Relaxed surfaces of SnCaPbGeTe4 (Pmmm)

Miller indices refer to the conventional cell with roughly a = 6.3 Å, b = 6.3 Å, c = 6.3 Å. A slab's termination, or an adsorbate's site, needn't be the most stable one. Unless it was free, the lattice is the bulk crystal's, which may come from another functional.

A (100) slab (2 Ca, 2 Ge, 2 Pb, 2 Sn and 8 Te atoms), relaxed in r2SCAN+rVV10 with the first 8 atoms held:
16
Lattice="6.3037 0 0 0 6.3069 0 0 0 24.47" pbc="T T F"
Sn 0 0 10.66
Te 3.152 0 10.66
Te 0 3.153 10.66
Pb 3.152 3.153 10.66
Te 0 0 13.81
Ge 3.152 0 13.81
Ca 0 3.153 13.81
Te 3.152 3.153 13.81
Te 3.152 3.153 7.493
Te 0 0 7.626
Ca 0 3.153 7.589
Ge 3.152 0 7.921
Te 3.152 0 16.58
Sn 0 0 16.736
Pb 3.152 3.153 16.839
Te 0 3.153 16.993

A (001) slab (2 Ca, 2 Ge, 2 Pb, 2 Sn and 8 Te atoms), relaxed in r2SCAN+rVV10 with the first 8 atoms held:
16
Lattice="6.3 0 0 0 6.3069 0 0 0 24.4755" pbc="T T F"
Te 0 0 10.662
Ge 3.15 0 10.662
Pb 0 3.153 10.662
Te 3.15 3.153 10.662
Sn 0 0 13.814
Te 3.15 0 13.814
Te 0 3.153 13.814
Ca 3.15 3.153 13.814
Te 0 3.153 7.383
Ca 3.15 3.153 7.631
Sn 0 0 7.736
Te 3.15 0 7.818
Ge 3.15 0 16.566
Te 0 0 16.788
Pb 0 3.153 16.88
Te 3.15 3.153 16.927

A (010) slab (2 Ca, 2 Ge, 2 Pb, 2 Sn and 8 Te atoms), relaxed in r2SCAN+rVV10 with the first 8 atoms held:
16
Lattice="6.3 0 0 0 6.3037 0 0 0 24.4804" pbc="T T F"
Sn 0 0 10.663
Te 3.15 0 10.663
Te 0 3.152 10.663
Ge 3.15 3.152 10.663
Te 0 0 13.817
Ca 3.15 0 13.817
Pb 0 3.152 13.817
Te 3.15 3.152 13.817
Te 0 0 7.444
Ca 3.15 0 7.643
Pb 0 3.152 7.64
Te 3.15 3.152 7.772
Ge 3.15 3.152 16.606
Sn 0 0 16.803
Te 3.15 0 16.927
Te 0 3.152 16.936

A (012) slab (4 Ca, 4 Ge, 4 Pb, 4 Sn and 16 Te atoms), relaxed in r2SCAN+rVV10 with the first 16 atoms held:
32
Lattice="6.3 0 0 0 14.1013 0 0 0 24.8879" pbc="T T F"
Te 0 2.821 10.329
Ca 3.15 2.821 10.329
Pb 0 9.871 10.329
Te 3.15 9.871 10.329
Sn 0 0 11.739
Te 3.15 0 11.739
Te 0 7.051 11.739
Ge 3.15 7.051 11.739
Pb 0 4.23 13.149
Te 3.15 4.23 13.149
Te 0 11.28 13.149
Ca 3.15 11.28 13.149
Te 0 1.409 14.558
Ge 3.15 1.409 14.558
Sn 0 8.46 14.558
Te 3.15 8.46 14.558
Te 0 8.51 7.391
Te 3.15 1.26 7.609
Pb 0 1.371 7.684
Ca 3.15 8.424 7.723
Sn 0 5.944 8.978
Te 0 12.783 8.969
Ge 3.15 13.111 9.134
Te 3.15 5.776 9.201
Ca 3.15 5.469 15.921
Pb 0 12.412 16.031
Te 3.15 12.568 16.023
Te 0 5.62 16.114
Ge 3.15 9.98 16.877
Te 3.15 2.553 17.055
Sn 0 2.83 17.099
Te 0 9.668 17.274
